Relaxed crystal structures

Mn5Fe3 (Cmmm), relaxed in r2SCAN:
{"group": "Cmmm", "cell": {"a": 7.511, "b": 7.818, "c": 3.449}, "sites": [["Mn", "2a", 0, 0, 0], ["Mn", "4e", 0.25, 0.25, 0], ["Mn", "4j", 0, 0.2441, 0.5], ["Fe", "2b", 0.5, 0, 0], ["Fe", "4h", 0.2629, 0, 0.5]]}

Mn2FeSn3 (Cmmm), relaxed in r2SCAN:
{"group": "Cmmm", "cell": {"a": 5.429, "b": 9.352, "c": 4.57}, "sites": [["Mn", "4e", 0.25, 0.25, 0], ["Fe", "2a", 0, 0, 0], ["Sn", "2b", 0.5, 0, 0], ["Sn", "4j", 0, 0.1644, 0.5]]}

Mn4Fe2Ga3 (P-3m1), relaxed in r2SCAN:
{"group": "P-3m1", "cell": {"a": 4.231, "c": 7.886}, "sites": [["Mn", "2c", 0, 0, 0.3336], ["Mn", "2d", "1/3", "2/3", 0.1094], ["Fe", "2d", "1/3", "2/3", 0.4428], ["Ga", "1a", 0, 0, 0], ["Ga", "2d", "1/3", "2/3", 0.7579]]}

Mn4Fe2Ga3 (I4/mmm), relaxed in r2SCAN:
{"group": "I4/mmm", "cell": {"a": 2.712, "c": 33.52}, "sites": [["Ga", "2a", 0, 0, 0], ["Fe", "4e", 0, 0, 0.4466], ["Mn", "4e", 0, 0, 0.1095], ["Ga", "4e", 0, 0, 0.3314], ["Mn", "4e", 0, 0, 0.2228]]}

Mn2FeB2 (P4/mbm), relaxed in r2SCAN:
{"group": "P4/mbm", "cell": {"a": 5.484, "c": 2.971}, "sites": [["Mn", "4g", 0.1741, 0.6741, 0], ["Fe", "2b", 0, 0, 0.5], ["B", "4h", 0.383, 0.883, 0.5]]}
